Relaxed crystal structures

ThSnF8 (Pmm2), relaxed in r2SCAN+rVV10:
{"group": "Pmm2", "cell": {"a": 3.894, "b": 6.093, "c": 6.352}, "sites": [["Th", "1a", 0, 0, 0], ["Sn", "1b", 0, 0.5, 0.4752], ["F", "1d", 0.5, 0.5, 0.4718], ["F", "2g", 0, 0.2958, 0.2369], ["F", "2g", 0, 0.2502, 0.6623], ["F", "1c", 0.5, 0, 0.2396], ["F", "2h", 0.5, 0.209, 0.9117]]}

ThSnF8 (P4bm), relaxed in r2SCAN+rVV10:
{"group": "P4bm", "cell": {"a": 5.62, "c": 9.452}, "sites": [["Th", "2a", 0, 0, 0], ["Sn", "2a", 0, 0, 0.4995], ["F", "2a", 0, 0, 0.3018], ["F", "2a", 0, 0, 0.6973], ["F", "4c", 0.3206, 0.8206, 0.119], ["F", "4c", 0.1797, 0.6797, 0.881], ["F", "4c", 0.1903, 0.6903, 0.4994]]}

ThSnF8 (Pm), relaxed in r2SCAN+rVV10:
{"group": "Pm", "cell": {"a": 6.674, "b": 7.515, "c": 6.336, "beta": 100.95}, "sites": [["Th", "2c", 0, 0.2506, 0], ["Sn", "2c", 0.4147, 0.2453, 0.5668], ["F", "2c", 0.2683, 0.3002, 0.7995], ["F", "2c", 0.6589, 0.2387, 0.7982], ["F", "2c", 0.1397, 0.2496, 0.383], ["F", "2c", 0.5565, 0.1898, 0.3447], ["F", "1b", 0.4734, 0.5, 0.5273], ["F", "1a", 0.3565, 0, 0.6529], ["F", "1b", 0.2119, 0.5, 0.1173], ["F", "1b", 0.9359, 0.5, 0.7661], ["F", "1b", 0.8386, 0.5, 0.1308], ["F", "1a", 0.2194, 0, 0.097], ["F", "1a", 0.9617, 0, 0.7609], ["F", "1a", 0.8474, 0, 0.1273]]}

ThTiF8 (Amm2), relaxed in r2SCAN+rVV10:
{"group": "Amm2", "cell": {"a": 7.412, "b": 8.081, "c": 10.354}, "sites": [["Th", "4c", 0.2494, 0, 0], ["Ti", "4c", 0.253, 0, 0.4101], ["F", "2a", 0, 0, 0.438], ["F", "2a", 0, 0, 0.8563], ["F", "2b", 0.5, 0, 0.3637], ["F", "2b", 0.5, 0, 0.8597], ["F", "4c", 0.2179, 0, 0.2273], ["F", "4c", 0.3004, 0, 0.5756], ["F", "4d", 0, 0.1623, 0.0656], ["F", "4e", 0.5, 0.1563, 0.0756], ["F", "8f", 0.2515, 0.2302, 0.396]]}

ThGeF8 (P4/nbm), relaxed in r2SCAN+rVV10:
{"group": "P4/nbm", "origin": 2, "cell": {"a": 5.452, "c": 9.553}, "sites": [["Th", "2a", 0.25, 0.25, 0], ["Ge", "2b", 0.25, 0.25, 0.5], ["F", "4f", 0, 0, 0.5], ["F", "4g", 0.25, 0.25, 0.3236], ["F", "8m", 0.0714, 0.9286, 0.1223]]}
